Relaxed structures from a DFT study of Hf(NMe2)4 adsorbed on bare W(110)

They can include metastable forms and reference structures, such as a clean host or a free molecule. Learned potentials proposed many of the starting structures, and made any amorphous part.

A slab (C8H24HfN4W64), relaxed in vdW-DF2 with the first 32 atoms held:
101
Lattice="11.2424 0 0 -3.7475 10.5994 0 0 0 31.8246" pbc="T T F"
W 0.937 1.325 5.133
W 3.747 1.325 5.133
W 6.558 1.325 5.133
W 9.369 1.325 5.133
W 0 3.975 5.133
W 2.811 3.975 5.133
W 5.622 3.975 5.133
W 8.431 3.975 5.133
W -0.937 6.625 5.133
W 1.873 6.625 5.133
W 4.684 6.625 5.133
W 7.495 6.625 5.133
W -1.874 9.274 5.133
W 0.937 9.274 5.133
W 3.747 9.274 5.133
W 6.558 9.274 5.133
W 0 0 7.427
W 2.811 0 7.427
W 5.622 0 7.427
W 8.431 0 7.427
W -0.937 2.65 7.427
W 1.873 2.65 7.427
W 4.684 2.65 7.427
W 7.495 2.65 7.427
W -1.874 5.299 7.427
W 0.937 5.299 7.427
W 3.747 5.299 7.427
W 6.558 5.299 7.427
W -2.811 7.95 7.427
W 0 7.95 7.427
W 2.811 7.95 7.427
W 5.622 7.95 7.427
W 0.941 1.324 9.734
W 3.728 1.338 9.744
W 6.542 1.338 9.723
W 9.364 1.327 9.717
W 0.016 3.965 9.735
W 5.602 3.984 9.75
W 8.423 3.981 9.717
W -0.94 6.622 9.718
W 1.889 6.608 9.73
W 4.692 6.619 9.732
W 7.492 6.623 9.735
W -1.871 9.272 9.725
W 0.938 9.271 9.71
W 3.751 9.279 9.717
W 6.561 9.283 9.728
W 2.827 3.95 9.759
W 8.411 0.005 11.945
W 7.52 2.656 11.906
W 10.281 2.659 11.908
W 0.945 5.313 11.918
W 9.356 5.314 11.936
W -2.765 7.938 11.939
W 0 7.935 11.942
W 2.773 7.985 11.911
W -3.738 10.593 11.947
W -0.957 10.574 11.919
W 1.885 10.564 11.904
W 6.569 5.324 11.979
W 5.625 7.959 11.966
W 1.858 2.636 12.119
W 4.701 2.6 12.1
W 3.741 5.322 12.085
H 5.935 9.721 13.085
C 5.431 6.192 13.93
H 5.522 7.269 14.189
N 4.044 5.749 14.28
N 5.116 2.252 14.492
H 3.242 7.729 14.527
H 6.201 5.709 14.55
H 3.94 0.474 14.718
H 7.242 2.091 14.685
N 1.493 2.79 14.677
Hf 3.483 3.659 14.73
H 5.682 0.209 14.799
H -0.563 3.408 14.8
H 6.63 3.744 14.8
H 0.593 4.733 14.806
H 1.953 0.714 14.949
H 0.232 1.076 14.867
C 4.872 0.899 15.079
C 6.418 2.712 15.067
C 3.291 6.768 15.065
C 1.197 1.439 15.241
C 0.426 3.715 15.165
H 2.266 6.436 15.232
H 3.775 6.943 16.032
H 4.845 0.957 16.177
H 6.407 2.624 16.161
H 1.14 1.471 16.337
H 0.398 3.727 16.264
H 5.426 5.214 16.656
N 3.728 3.937 16.828
C 4.81 4.743 17.422
H 2.143 2.701 17.521
C 2.954 3.312 17.912
H 5.471 4.126 18.051
H 4.408 5.541 18.067
H 3.588 2.666 18.54
H 2.51 4.07 18.576
